Relaxed structures from a DFT study of Cr on Al's site in ScAl7N8 (Cm)

They can include metastable forms and reference structures, such as a clean host or a free molecule. Learned potentials proposed many of the starting structures, and made any amorphous part.

A periodic cell (Al55CrN64Sc8, charge -1, atomic moments summing to 3.2 μB), relaxed in r2SCAN:
128
Lattice="-10.0372 -6.3218 -0.0035 10.0372 -6.3218 0.0035 0.0141 -6.3218 10.9645" pbc="T T T"
N -2.937 -9.485 0.005
Al 0.026 -9.482 0.028
N 1.968 -9.485 0.013
N -2.91 -6.322 0.007
N 2.045 -6.322 0.005
Al 5.043 -6.322 0.03
N 6.997 -6.322 0.021
N -2.937 -3.158 0.005
Al 0.025 -3.161 0.028
N 1.968 -3.16 0.013
Al -2.463 -11.053 0.94
Al -2.461 -7.915 0.947
Al 2.551 -7.894 0.942
Al 7.575 -7.912 0.943
Al 2.551 -4.751 0.942
Al -2.461 -4.729 0.946
Al 2.557 -11.061 0.97
N -0.574 -10.982 0.986
N -0.571 -8.005 1.003
Al -7.481 -7.905 0.966
N 4.435 -7.813 0.981
N 4.435 -4.831 0.981
N -0.571 -4.638 1.003
N -0.574 -1.661 0.985
N -5.647 -7.91 1.097
N -5.647 -4.734 1.097
Al -4.994 -11.074 2.74
Al -10.014 -7.917 2.749
Al 5.043 -7.892 2.743
N -3.08 -11.076 2.752
N 1.921 -11.053 2.777
Al 0.023 -11.048 2.753
N -8.116 -7.913 2.773
Al -4.984 -7.888 2.782
N -3.072 -7.886 2.766
Al 0.038 -7.924 2.754
N 1.945 -7.919 2.762
N 6.957 -7.89 2.755
Al -4.984 -4.756 2.782
N -3.072 -4.758 2.766
Al 0.038 -4.72 2.754
N 1.946 -4.726 2.762
N -0.629 -9.485 3.548
N 4.4 -6.322 3.545
N -0.629 -3.159 3.548
Al -2.511 -9.482 3.64
Al 7.527 -9.484 3.643
N -5.644 -6.322 3.581
Al 2.519 -6.322 3.642
Al -2.445 -12.644 3.653
N -0.531 -12.644 3.666
Al 2.511 -12.644 3.651
Al -7.45 -9.479 3.658
N -5.535 -9.491 3.688
Al 2.587 -9.487 3.662
N 4.502 -9.475 3.691
Al -2.431 -6.322 3.659
N -0.511 -6.322 3.669
N -2.954 -12.644 5.477
Al 0.036 -12.644 5.509
N 1.986 -12.644 5.507
Sc 5.028 -12.644 5.504
N -7.974 -9.48 5.478
Al -4.976 -9.475 5.512
N -3.021 -9.477 5.498
Sc -0.005 -9.481 5.481
N 2.063 -9.486 5.482
Al 5.061 -9.491 5.515
N 7.016 -9.488 5.502
Sc 10.033 -9.485 5.485
N -2.94 -6.322 5.485
Al 0.044 -6.322 5.517
N 1.998 -6.322 5.5
Sc 5.008 -6.322 5.488
Al -2.463 -14.21 6.422
Al 2.555 -14.24 6.43
Al -2.463 -11.078 6.423
Al 7.576 -11.079 6.437
Al -7.476 -11.041 6.424
N -5.598 -10.95 6.444
Al 2.555 -11.047 6.43
N 4.439 -8.016 6.447
Al -2.462 -7.886 6.433
Al 2.561 -7.925 6.428
N -0.58 -14.132 6.463
N -0.58 -11.156 6.463
N 4.438 -10.973 6.48
N -5.599 -7.992 6.476
N -0.58 -7.807 6.475
N -0.58 -4.837 6.475
N -3.063 -14.245 8.227
Al 0.039 -14.208 8.223
N 1.944 -14.209 8.237
Al -10.003 -11.08 8.23
N -8.105 -11.068 8.228
Al 0.039 -11.08 8.223
N 1.944 -11.079 8.237
N 6.964 -11.05 8.247
Al -4.979 -11.035 8.206
N -3.063 -11.043 8.228
Al 5.05 -11.042 8.242
Al -4.987 -7.923 8.238
N -3.073 -7.916 8.244
Al 0.033 -7.886 8.234
N 1.932 -7.899 8.232
Al 5.059 -7.931 8.208
N -5.569 -12.644 8.928
N -0.607 -12.644 9.004
N -5.65 -9.484 9.014
N 4.387 -9.482 9.018
N -0.619 -6.322 9.036
Al -2.431 -15.8 9.145
N -0.515 -15.802 9.142
Al 2.512 -15.804 9.126
Al -7.439 -12.644 9.093
Al -2.497 -12.644 9.117
Al 2.577 -12.644 9.147
N 4.496 -12.644 9.145
Al 7.533 -12.644 9.136
Al -2.431 -9.488 9.145
N -0.516 -9.486 9.142
Al 2.511 -9.484 9.126
N -7.893 -12.644 10.948
Cr -4.998 -12.644 10.909
Sc -5.007 -15.765 10.96
Sc -9.985 -12.643 10.955
Sc -0.034 -12.644 10.96
Sc -5.007 -9.523 10.959

A periodic cell (Al55CrN64Sc8, charge -2, atomic moments summing to 3.8 μB), relaxed in r2SCAN:
128
Lattice="-10.0372 -6.3218 -0.0035 10.0372 -6.3218 0.0035 0.0141 -6.3218 10.9645" pbc="T T T"
N -2.932 -9.487 0.008
Al 0.031 -9.498 0.032
N 1.959 -9.49 0.005
N -2.641 -6.322 0.027
Sc -0.159 -6.322 0.004
N 1.998 -6.321 0.004
Al 5.027 -6.322 0.036
N 6.988 -6.322 0.02
N -2.932 -3.157 0.008
N 1.959 -3.154 0.006
Al 0.031 -3.145 0.032
Al -2.482 -11.049 0.945
Al 2.53 -7.89 0.931
Al 7.555 -7.916 0.949
Al 2.53 -4.754 0.932
Al 2.54 -11.082 0.953
N -0.598 -10.983 0.998
N -0.538 -8.045 1.027
Al -7.498 -7.883 0.95
Al -2.428 -7.929 0.956
N 4.421 -7.817 0.98
N 4.422 -4.827 0.98
Al -2.427 -4.714 0.956
N -0.537 -4.598 1.027
N -0.598 -1.66 0.998
N -5.685 -7.908 1.09
N -5.685 -4.735 1.09
Al 5.031 -7.896 2.74
Al 5.031 -4.748 2.741
N -3.089 -11.075 2.759
N 1.906 -11.054 2.778
Al 0.014 -11.049 2.757
Al -10.023 -7.916 2.753
N -8.131 -7.911 2.775
Al -4.99 -7.878 2.753
N -3.07 -7.888 2.767
Al 0.054 -7.931 2.764
N 1.957 -7.922 2.771
N 6.948 -7.89 2.763
Al -4.99 -4.766 2.753
N -3.07 -4.756 2.767
Al 0.054 -4.712 2.764
N 1.956 -4.721 2.772
Al 2.505 -12.643 3.645
Al -2.518 -9.481 3.645
N -0.635 -9.486 3.56
Al 7.52 -9.485 3.648
N -5.649 -6.322 3.578
Al 2.523 -6.322 3.645
N 4.403 -6.322 3.554
N -0.635 -3.157 3.56
Al -2.46 -12.643 3.659
N -0.546 -12.643 3.67
Al -7.446 -9.469 3.657
N -5.534 -9.482 3.687
Al 2.592 -9.496 3.66
N 4.504 -9.484 3.689
Al -2.43 -6.322 3.654
N -0.508 -6.322 3.669
N -2.958 -12.643 5.484
Al 0.029 -12.643 5.509
N 1.979 -12.643 5.505
Sc 5.024 -12.643 5.493
N -7.969 -9.479 5.482
Al -4.982 -9.473 5.51
N -3.028 -9.477 5.502
Sc 0.001 -9.479 5.484
N 2.068 -9.486 5.485
Al 5.056 -9.492 5.513
N 7.01 -9.488 5.505
N -2.941 -6.322 5.483
Al 0.042 -6.322 5.518
N 1.997 -6.322 5.506
Sc 5.001 -6.322 5.505
Sc 0.001 -3.165 5.484
Al -2.468 -14.211 6.428
Al 2.557 -14.236 6.431
Al -2.468 -11.076 6.428
Al 2.557 -11.05 6.431
Al 7.569 -11.078 6.437
Al -7.471 -11.042 6.436
N -5.595 -10.941 6.449
Al -2.468 -7.887 6.433
Al 2.567 -7.923 6.44
N -0.583 -14.136 6.458
N -0.583 -11.151 6.458
N 4.438 -10.977 6.477
N -5.599 -7.987 6.473
N 4.443 -8.024 6.451
N -0.588 -7.806 6.471
N -0.588 -4.837 6.471
Al -4.992 -14.232 8.231
N -3.066 -14.241 8.229
Al 0.042 -14.211 8.219
N 1.943 -14.216 8.234
N -8.127 -11.067 8.227
Al -4.992 -11.055 8.231
Al 0.042 -11.077 8.219
N 1.943 -11.072 8.234
N -3.065 -11.046 8.229
Al 5.035 -11.041 8.246
N 6.95 -11.048 8.245
Al -5.003 -7.924 8.242
N -3.087 -7.917 8.242
Al 0.021 -7.886 8.232
N 1.91 -7.899 8.231
Al 0.022 -4.758 8.232
N -5.629 -12.644 8.908
N -0.584 -12.644 8.969
N -5.66 -9.483 9.01
N 4.377 -9.483 9.014
N -0.644 -6.322 9.022
Al -2.44 -15.795 9.148
N -0.525 -15.803 9.142
Al 2.506 -15.813 9.125
Al -7.454 -12.644 9.121
Al -2.477 -12.644 9.119
Al 7.514 -12.644 9.13
Al -2.44 -9.492 9.148
N -0.525 -9.484 9.143
Al 2.506 -9.475 9.125
Al 2.55 -12.644 9.158
N 4.481 -12.643 9.15
Cr -4.822 -12.644 10.929
Sc -5.014 -15.735 10.959
N -7.994 -12.644 10.953
Sc 10.029 -12.643 10.962
Sc -5.013 -9.552 10.959

A periodic cell (Al55CrN64Sc8, atomic moments summing to 2.6 μB), relaxed in r2SCAN:
128
Lattice="-10.0372 -6.3218 -0.0035 10.0372 -6.3218 0.0035 0.0141 -6.3218 10.9645" pbc="T T T"
Sc -5.016 -9.47 0.003
N -2.945 -9.484 0.001
Al 0.032 -9.481 0.028
N 1.988 -9.483 0.02
N -3.036 -6.322 0.002
N 2.069 -6.322 0.002
Al 5.059 -6.322 0.032
N 7.01 -6.322 0.02
Sc -5.016 -3.174 0.003
N -2.945 -3.16 0.001
Al 0.032 -3.163 0.028
N 1.987 -3.161 0.02
Al -2.456 -11.052 0.941
Al -2.476 -7.91 0.945
Al 2.562 -7.887 0.946
Al 7.582 -7.913 0.945
Al 2.561 -4.757 0.946
Al -2.476 -4.734 0.946
Al 2.551 -11.063 0.968
N -0.566 -10.983 0.982
N -0.586 -7.995 0.988
Al -7.487 -7.903 0.965
N 4.446 -7.813 0.987
N 4.445 -4.83 0.987
N -0.586 -4.649 0.988
N -0.566 -1.66 0.982
N -5.617 -7.84 1.062
N -5.616 -4.803 1.062
Al -4.979 -11.078 2.746
Al -10.006 -7.917 2.748
Al 0.037 -7.92 2.746
Al 5.059 -7.887 2.749
Al 0.037 -4.723 2.746
N -3.067 -11.077 2.753
N 1.935 -11.052 2.768
Al 0.031 -11.048 2.752
N -8.103 -7.913 2.764
Al -4.97 -7.88 2.785
N -3.068 -7.886 2.764
N 1.948 -7.918 2.756
N 6.97 -7.889 2.757
Al -4.97 -4.763 2.785
N -3.068 -4.758 2.764
N 1.948 -4.725 2.756
N -0.619 -9.484 3.541
N 4.403 -6.322 3.542
N -0.619 -3.16 3.541
Al -2.5 -9.482 3.639
Al 7.537 -9.484 3.643
N -5.638 -6.322 3.574
Al 2.519 -6.322 3.641
Al -2.435 -12.644 3.66
N -0.52 -12.643 3.666
Al 2.515 -12.644 3.652
Al -7.448 -9.481 3.659
N -5.53 -9.485 3.671
Al 2.589 -9.484 3.662
N 4.507 -9.48 3.674
Al -2.424 -6.322 3.661
N -0.507 -6.322 3.665
N -2.945 -12.644 5.483
Al 0.045 -12.644 5.513
N 1.996 -12.644 5.505
Sc 5.029 -12.643 5.505
N -7.967 -9.476 5.478
Al -4.969 -9.475 5.505
N -3.015 -9.479 5.496
Sc 0.002 -9.482 5.478
N 2.071 -9.489 5.481
Al 5.069 -9.491 5.508
N 7.022 -9.487 5.499
N -2.937 -6.322 5.483
Al 0.049 -6.322 5.513
N 2.002 -6.322 5.499
Sc 5.018 -6.322 5.483
Sc 0.002 -3.162 5.478
Al -2.451 -14.211 6.421
Al 2.563 -14.238 6.432
Al -2.451 -11.076 6.422
Al 7.586 -11.08 6.433
Al -7.472 -11.041 6.416
N -5.592 -10.952 6.444
Al 2.562 -11.049 6.432
N 4.446 -8.013 6.446
Al -2.452 -7.886 6.429
Al 2.566 -7.924 6.42
N -0.569 -14.131 6.47
N -0.569 -11.156 6.469
N 4.447 -10.967 6.482
N -5.59 -7.998 6.478
N -0.57 -7.807 6.473
N -0.57 -4.836 6.473
N -3.062 -14.246 8.228
Al 0.042 -14.205 8.231
N 1.952 -14.21 8.244
Al -9.995 -11.078 8.226
N -8.09 -11.07 8.228
Al 0.042 -11.082 8.231
N 1.951 -11.078 8.244
N 6.975 -11.051 8.245
Al -4.965 -11.028 8.19
N -3.061 -11.042 8.228
Al 5.064 -11.044 8.241
Al -4.973 -7.921 8.237
N -3.062 -7.915 8.241
Al 0.042 -7.887 8.23
N 1.947 -7.896 8.231
Al 5.072 -7.939 8.193
N -5.537 -12.645 8.987
N -0.62 -12.644 9.026
N -5.631 -9.488 9.028
N 4.406 -9.478 9.032
N -0.603 -6.322 9.038
Al -2.424 -15.804 9.141
N -0.507 -15.805 9.145
Al 2.523 -15.805 9.126
Al -7.439 -12.644 9.086
Al -2.509 -12.644 9.114
Al 2.595 -12.644 9.143
Al 7.546 -12.644 9.133
Al -2.424 -9.484 9.141
N -0.507 -9.483 9.145
Al 2.522 -9.483 9.126
N 4.512 -12.644 9.15
N -7.87 -12.644 10.944
Cr -5.086 -12.644 10.933
Sc -9.976 -12.643 10.952
Sc 0.007 -12.644 10.961

A periodic cell (Al55CrN64Sc8, charge +2, atomic moments summing to 0.9 μB), relaxed in r2SCAN:
128
Lattice="-10.0372 -6.3218 -0.0035 10.0372 -6.3218 0.0035 0.0141 -6.3218 10.9645" pbc="T T T"
N -2.976 -9.484 -0.001
Al 0.029 -9.474 0.029
N 2 -9.482 0.024
Sc 4.998 -9.492 0.007
Cr -5.021 -6.322 0.018
N -3.161 -6.321 0.024
Sc 0.036 -6.322 0
N 2.092 -6.321 0
Al 5.064 -6.322 0.028
N 7.019 -6.321 0.017
Sc 9.986 -6.321 0.004
N -2.976 -3.159 -0.001
Al 0.028 -3.169 0.029
N 2 -3.162 0.025
Sc 4.998 -3.152 0.007
Al 2.468 -11.081 0.95
Al -7.57 -7.884 0.946
Al -2.471 -11.051 0.951
N -0.582 -10.955 0.993
Al -2.471 -7.956 0.965
N -0.603 -7.979 0.982
Al 2.566 -7.88 0.954
Al 7.566 -7.914 0.955
N 4.453 -7.82 0.988
N -5.609 -7.703 0.987
N -5.609 -4.941 0.987
Al 2.566 -4.763 0.955
N 4.452 -4.824 0.988
Al -2.471 -4.687 0.965
N -0.603 -4.664 0.981
N -0.582 -1.687 0.992
Al -4.974 -11.088 2.75
N -3.071 -11.077 2.759
Al 0.021 -11.041 2.757
N 1.94 -11.049 2.759
N -8.097 -7.916 2.755
Al -4.962 -7.881 2.803
N -3.078 -7.888 2.758
Al 0.033 -7.917 2.75
N 1.942 -7.916 2.753
Al 5.064 -7.877 2.754
N 6.967 -7.888 2.763
Al -4.962 -4.762 2.803
N -3.078 -4.756 2.758
Al 0.033 -4.726 2.75
N 1.942 -4.727 2.754
Al 0.022 -1.602 2.757
N -0.624 -9.476 3.546
N -5.651 -6.322 3.534
N 4.393 -6.322 3.543
N -0.624 -3.167 3.546
Al 2.495 -12.643 3.65
N -5.539 -9.48 3.648
Al 2.508 -6.322 3.643
Al -2.435 -12.643 3.663
N -0.516 -12.643 3.666
Al -7.461 -9.487 3.659
Al -2.503 -9.491 3.651
Al 2.576 -9.478 3.663
N 4.498 -9.485 3.651
Al 7.535 -9.475 3.655
Al -2.423 -6.322 3.668
N -0.516 -6.322 3.661
N -2.949 -12.643 5.484
Al 0.039 -12.644 5.517
N 1.995 -12.643 5.501
Sc 5.009 -12.643 5.493
N -7.962 -9.48 5.482
Al -4.978 -9.483 5.511
N -3.029 -9.482 5.5
Sc 0.002 -9.484 5.483
N 2.076 -9.484 5.485
Al 5.059 -9.481 5.515
N 7.009 -9.483 5.503
Sc 10.039 -9.48 5.486
N -2.955 -6.322 5.481
Al 0.046 -6.322 5.511
N 2 -6.321 5.502
Sc 5.019 -6.322 5.479
Al -2.457 -14.21 6.419
Al 2.56 -14.236 6.433
Al -2.457 -11.076 6.419
Al 2.561 -11.05 6.433
Al 7.584 -11.078 6.429
Al -7.482 -11.047 6.423
Al -2.454 -7.887 6.426
Al 2.556 -7.917 6.426
N -0.577 -14.128 6.48
N -0.577 -11.158 6.48
N -5.596 -10.974 6.479
N 4.447 -10.966 6.478
N -5.591 -7.999 6.474
N 4.442 -7.991 6.483
N -0.57 -7.809 6.47
N -0.569 -4.833 6.469
N -3.078 -14.243 8.241
Al 0.034 -14.204 8.237
N 1.943 -14.205 8.246
Al -10.003 -11.077 8.225
N -8.082 -11.073 8.242
Al 0.034 -11.082 8.237
N 1.943 -11.082 8.245
Al 5.066 -11.056 8.233
Al -4.967 -10.993 8.216
N -3.078 -11.044 8.241
N 6.971 -11.049 8.241
Al 5.07 -7.972 8.22
Al -4.971 -7.909 8.23
N -3.067 -7.916 8.237
Al 0.034 -7.887 8.228
N 1.956 -7.892 8.246
N -5.632 -9.469 9.045
N 4.405 -9.496 9.049
N -0.61 -6.321 9.023
Al -2.426 -15.814 9.139
Al 2.514 -15.793 9.124
Al -7.51 -12.643 9.135
Al -2.511 -12.643 9.074
N -0.645 -12.643 9.051
Al 2.605 -12.643 9.138
N 4.52 -12.643 9.15
Al 7.542 -12.643 9.12
Al -2.426 -9.473 9.14
Al 2.514 -9.494 9.124
N -0.511 -15.803 9.153
N -5.518 -12.643 9.199
N -0.51 -9.484 9.152
N -7.977 -12.644 10.959

A periodic cell (Al27CrN32Sc4, charge +3), relaxed in HSE06:
64
Lattice="-5.0116 6.3218 5.4805 5.0116 6.3218 -5.4805 -5.0257 6.3218 -5.484" pbc="T T T"
Al 0.018 11.062 -8.219
N -0.627 9.502 -7.402
Al -2.516 9.468 -7.319
Al -2.429 12.642 -7.303
N -0.521 12.643 -7.305
N -2.98 6.319 -5.476
Cr 0.052 6.323 -5.466
N 1.801 6.319 -5.455
Al -4.994 9.486 -5.462
N -3.014 9.467 -5.461
Sc -0.017 9.491 -5.49
N 2.039 9.495 -5.488
N -2.968 12.642 -5.492
Al -4.995 15.796 -5.463
N -3.015 15.817 -5.46
N -0.529 7.655 -4.56
Al -2.465 11.082 -4.553
Al -2.465 14.202 -4.553
Al -2.563 7.876 -4.543
N -5.622 7.984 -4.512
Al 2.557 8.005 -4.494
N -5.604 10.976 -4.485
N -0.578 11.14 -4.5
N -5.604 14.307 -4.484
N -5.62 17.299 -4.512
Al -4.964 10.965 -2.754
Al -4.963 14.318 -2.754
N -3.07 4.725 -2.742
N 1.94 4.746 -2.723
Al 0.063 4.769 -2.668
Al -4.993 7.901 -2.739
N -3.07 7.914 -2.742
Al 0.063 7.871 -2.667
N 1.939 7.894 -2.724
N -3.085 11.043 -2.733
Al 0.025 11.081 -2.737
N -3.084 14.242 -2.733
N -0.631 6.32 -1.955
N -5.64 9.459 -1.921
Al -2.516 12.642 -1.939
N -0.654 12.642 -1.923
Al -2.437 3.166 -1.832
N -0.519 3.172 -1.842
Al -2.522 6.32 -1.845
Al -7.529 9.494 -1.838
Al -2.439 9.475 -1.832
N -0.52 9.469 -1.843
Al -7.525 12.642 -1.813
N -5.508 12.641 -1.682
Al -4.975 6.32 0.026
N -3.023 6.321 0.006
Sc -0.01 6.321 0.003
Sc -5.029 9.472 -0.009
N -2.973 9.467 -0.007
Sc -0.012 12.643 -0.009
Al -2.468 4.745 0.946
Al -2.468 7.896 0.947
Al -7.573 11.086 0.937
N -5.538 11.31 0.919
N -5.589 7.822 0.98
Al -2.453 10.956 0.987
Al -4.986 7.881 2.744
N -3.064 4.765 2.767
N -3.063 7.874 2.767

A periodic cell (Al27CrN32Sc4, charge +2, net moment 1 μB), relaxed in HSE06:
64
Lattice="-5.0116 6.3218 5.4805 5.0116 6.3218 -5.4805 -5.0257 6.3218 -5.484" pbc="T T T"
Al 0.015 11.048 -8.215
N -0.627 9.487 -7.401
Al -2.517 9.47 -7.321
Al -2.433 12.636 -7.3
N -0.524 12.636 -7.306
Cr 0.017 6.312 -5.456
N 1.853 6.313 -5.457
Al -4.997 9.477 -5.457
N -3.024 9.466 -5.461
Sc -0.02 9.49 -5.486
N 2.036 9.48 -5.485
N -2.97 12.636 -5.484
Al -4.998 15.794 -5.459
N -3.026 15.807 -5.462
N -0.565 7.693 -4.52
Al -2.532 7.874 -4.54
N -5.619 7.974 -4.507
Al 2.546 7.955 -4.518
N -5.61 10.965 -4.487
Al -2.472 11.076 -4.544
N -0.583 11.138 -4.495
Al -2.473 14.197 -4.543
N -5.611 14.306 -4.487
N -5.619 17.297 -4.508
N -3.077 4.722 -2.738
N 1.942 4.745 -2.722
Al 0.056 4.763 -2.684
Al -4.995 7.901 -2.734
N -3.076 7.906 -2.738
Al 0.056 7.864 -2.686
N 1.942 7.883 -2.723
Al -4.974 10.986 -2.747
N -3.084 11.037 -2.726
Al 0.023 11.077 -2.731
N -3.085 14.235 -2.726
Al -4.975 14.285 -2.748
N -0.629 6.314 -1.94
N -5.639 9.462 -1.921
Al -2.522 12.636 -1.894
N -0.649 12.636 -1.917
Al -2.442 3.161 -1.828
N -0.521 3.164 -1.835
Al -2.52 6.314 -1.841
Al -7.528 9.479 -1.84
Al -2.442 9.467 -1.828
N -0.521 9.464 -1.837
Al -7.499 12.635 -1.827
N -5.505 12.635 -1.742
Al -4.98 6.314 0.025
N -3.028 6.314 0.013
Sc -0.013 6.314 0.01
Sc -5.032 9.459 -0.005
N -2.976 9.469 -0.004
Sc -10.031 12.636 -0.008
N -7.968 12.636 -0.006
Al -2.474 4.727 0.943
Al -2.475 7.9 0.944
Al -7.544 11.076 0.94
N -5.596 7.811 0.986
Al -2.466 10.994 0.963
N -5.577 11.254 0.962
Al -4.989 7.873 2.75
N -3.067 4.753 2.765
N -3.068 7.873 2.766

A periodic cell (Al27CrN32Sc4, charge +1, net moment 2 μB), relaxed in HSE06:
64
Lattice="-5.0116 6.3218 5.4805 5.0116 6.3218 -5.4805 -5.0257 6.3218 -5.484" pbc="T T T"
Al 0.013 11.051 -8.22
N -0.63 9.487 -7.411
Al -2.519 9.478 -7.324
Al -2.441 12.642 -7.303
N -0.527 12.642 -7.304
Cr -0.028 6.318 -5.455
N 1.912 6.32 -5.464
Al -5 9.479 -5.458
N -3.035 9.476 -5.464
Sc -0.006 9.496 -5.49
N 2.052 9.484 -5.484
N -2.965 12.642 -5.484
Al -4.999 15.805 -5.458
N -3.034 15.809 -5.464
N -0.576 7.781 -4.5
Al -2.499 7.892 -4.534
Al 2.541 7.928 -4.531
N -5.612 7.975 -4.509
N -5.606 10.971 -4.496
Al -2.47 11.079 -4.541
N -0.584 11.147 -4.498
Al -2.471 14.205 -4.541
N -5.606 14.314 -4.495
N -5.612 17.309 -4.509
N -3.082 4.727 -2.731
Al 0.045 4.764 -2.703
N 1.941 4.752 -2.722
Al -4.998 7.912 -2.739
N -3.082 7.914 -2.731
Al 0.045 7.876 -2.703
N 1.941 7.888 -2.722
Al -4.977 11.017 -2.747
N -3.079 11.043 -2.728
Al 0.021 11.083 -2.733
N -3.079 14.241 -2.728
Al -4.978 14.269 -2.747
N -0.625 6.32 -1.929
N -5.641 9.476 -1.931
Al -2.526 12.642 -1.858
N -0.639 12.642 -1.917
Al -2.439 3.162 -1.828
N -0.521 3.164 -1.83
Al -2.515 6.321 -1.843
Al -7.53 9.483 -1.844
Al -2.437 9.478 -1.829
N -0.52 9.477 -1.83
Al -7.477 12.642 -1.846
N -5.536 12.642 -1.82
Al -4.982 6.32 0.027
N -3.029 6.32 0.013
Sc -0.006 6.322 0.007
Sc -5.018 9.465 -0.01
N -2.96 9.479 -0.004
Sc -10.007 12.643 -0.011
N -7.931 12.642 -0.008
Al -2.466 4.728 0.943
Al -2.466 7.912 0.942
Al -2.471 11.034 0.949
Al -7.512 11.071 0.947
N -5.596 7.815 0.983
N -5.589 11.178 0.981
Al -4.991 7.879 2.747
N -3.075 4.754 2.757
N -3.076 7.886 2.756

A periodic cell (Al27CrN32Sc4, net moment 3 μB), relaxed in HSE06:
64
Lattice="-5.0116 6.3218 5.4805 5.0116 6.3218 -5.4805 -5.0257 6.3218 -5.484" pbc="T T T"
Al 0.004 11.05 -8.211
N -0.633 9.478 -7.412
Al -2.518 9.478 -7.327
Al -2.45 12.642 -7.303
N -0.537 12.642 -7.294
Al -4.996 9.461 -5.459
N -3.037 9.476 -5.466
Sc -0.012 9.464 -5.475
N 2.051 9.468 -5.482
Sc -5.034 12.642 -5.456
N -2.966 12.642 -5.48
Al -4.996 15.823 -5.46
N -3.037 15.809 -5.466
Al -2.474 7.901 -4.51
Al 2.536 7.896 -4.54
N -5.604 7.961 -4.503
N -5.608 10.945 -4.519
Al -2.464 11.076 -4.545
N -0.58 11.145 -4.506
Al -2.464 14.208 -4.545
N -5.608 14.34 -4.519
N -5.604 17.322 -4.504
N -0.604 7.84 -4.421
Al -4.981 11.02 -2.771
Al -4.981 14.263 -2.771
N -3.099 4.731 -2.711
Al 0.034 4.76 -2.692
N 1.941 4.753 -2.717
Al -5.008 7.913 -2.729
N -3.099 7.909 -2.711
Al 0.034 7.881 -2.693
N 1.941 7.886 -2.717
N -3.074 11.039 -2.738
Al 0.018 11.079 -2.74
N -3.074 14.245 -2.738
N -5.546 12.641 -1.975
N -0.625 6.32 -1.894
N -5.645 9.484 -1.931
Al -7.452 12.642 -1.88
Al -2.518 12.642 -1.853
N -0.622 12.642 -1.925
N -0.523 3.147 -1.812
Al -2.439 3.159 -1.823
Al -2.513 6.32 -1.828
Al -7.531 9.484 -1.847
Al -2.439 9.481 -1.824
N -0.523 9.493 -1.814
Al -4.982 6.32 0.029
N -3.03 6.32 0.028
Sc -5.023 9.497 0.006
N -2.96 9.494 -0.001
Sc -9.986 12.642 -0.016
N -7.884 12.642 -0.017
Cr -5.088 12.642 -0.021
N -3.051 12.642 -0.009
Al -2.465 4.712 0.938
Al -2.465 7.929 0.938
Al -2.475 11.066 0.94
N -5.592 7.818 0.975
Al -7.485 11.062 0.97
N -5.615 11.123 1.059
N -3.084 4.749 2.749
Al -4.994 7.883 2.741
N -3.084 7.892 2.748

A periodic cell (Al27CrN32Sc4, charge -1, net moment 4 μB), relaxed in HSE06:
64
Lattice="-5.0116 6.3218 5.4805 5.0116 6.3218 -5.4805 -5.0257 6.3218 -5.484" pbc="T T T"
Al 0.005 11.042 -8.197
N -0.646 9.473 -7.419
Al -2.525 9.479 -7.33
Al -2.456 12.642 -7.303
N -0.544 12.641 -7.296
Al -2.525 15.804 -7.329
Sc -0.011 9.442 -5.477
Al -4.992 9.461 -5.455
N -3.047 9.479 -5.474
N 2.063 9.465 -5.48
N -2.96 12.643 -5.476
Al -4.994 15.823 -5.456
N -3.049 15.806 -5.473
Sc -5.028 12.642 -5.447
Al -2.482 7.898 -4.51
Al 2.562 7.901 -4.538
N -5.582 7.975 -4.484
N -5.608 10.943 -4.526
Al -2.458 11.066 -4.549
N -0.579 11.145 -4.518
Al -2.459 14.219 -4.547
N -5.609 14.341 -4.528
N -5.584 17.31 -4.485
N -0.647 7.921 -4.385
Al -4.994 11.034 -2.763
Al 0.02 11.073 -2.754
Al -4.995 14.251 -2.766
N -3.106 4.729 -2.694
Al 0.019 4.75 -2.699
N 1.935 4.757 -2.719
Al -5.006 7.919 -2.715
N -3.105 7.911 -2.695
Al 0.018 7.891 -2.698
N 1.934 7.883 -2.719
N -3.074 11.043 -2.741
N -3.074 14.242 -2.739
N -5.583 12.643 -2.034
N -0.607 12.642 -1.96
N -0.621 6.32 -1.884
N -5.658 9.488 -1.938
Al -7.461 12.642 -1.872
Al -2.498 12.642 -1.852
N -0.523 3.137 -1.798
Al -2.436 3.155 -1.822
Al -2.509 6.32 -1.826
Al -2.439 9.486 -1.821
N -0.525 9.505 -1.799
Al -4.982 6.321 0.026
N -3.028 6.318 0.029
Sc -5.023 9.523 0.002
N -2.949 9.495 0.001
N -7.94 12.642 -0.016
Cr -4.998 12.641 -0.047
N -2.908 12.642 -0.002
Sc -0.004 12.642 -0.019
Al -2.464 4.707 0.939
Al -2.464 7.93 0.938
Al -2.452 11.06 0.941
N -5.591 7.819 0.964
Al -7.494 11.064 0.972
N -5.659 11.043 1.095
N -3.089 4.741 2.744
Al -4.992 7.89 2.728
N -3.09 7.898 2.742
